Relaxed point defects in NiP2 (Pnnm)

Each is one defect in a periodic cell, named by the atoms that it adds and removes. Nearby atoms may have rearranged, and its site needn't be the most stable one. Unless it was free, the lattice is the bulk crystal's, which may come from another functional.

One interstitial He atom (HeNi16P32), relaxed in r2SCAN with the lattice free:
49
Lattice="-0.0131 5.4575 6.9583 8.74 5.4365 0 17.4539 21.788 0" pbc="T T T"
P 3.478 3.348 0
Ni 4.36 5.426 0
Ni 8.71 5.433 0
P 9.492 7.58 0
P 7.781 8.868 0
P 13.96 12.938 0
P 12.216 14.268 0
Ni 13.141 16.315 0
Ni 17.458 16.334 0
P 18.339 18.4 0
P 16.581 19.708 0
He 19.686 22.522 0
P 22.692 23.828 0
P 7.424 6.085 1.741
Ni 6.531 8.159 1.747
P 10.035 10.221 1.736
P 11.789 11.531 1.726
Ni 10.909 13.603 1.746
P 16.154 16.986 1.746
Ni 15.269 19.046 1.736
P 23.138 26.55 1.723
P 14.409 15.665 1.759
P 18.771 21.112 1.771
Ni 19.619 24.501 1.752
P 20.573 22.418 1.856
Ni 21.836 27.208 3.436
P 5.235 7.502 3.477
P 7.85 8.809 3.481
Ni 8.722 10.88 3.473
P 9.588 12.949 3.474
P 12.219 14.252 3.487
Ni 13.109 16.314 3.522
P 13.962 18.396 3.481
P 16.577 19.703 3.477
Ni 17.449 21.774 3.485
P 18.315 23.843 3.484
P 20.946 25.146 3.471
P 3.106 6.087 5.102
P 5.671 10.219 5.235
P 7.411 11.543 5.217
Ni 10.892 13.607 5.206
P 10.022 15.678 5.222
P 11.776 16.988 5.232
Ni 15.258 19.053 5.212
P 14.396 21.122 5.199
P 16.141 22.443 5.213
Ni 19.636 24.497 5.212
P 18.758 26.57 5.188
Ni 23.996 29.94 5.222
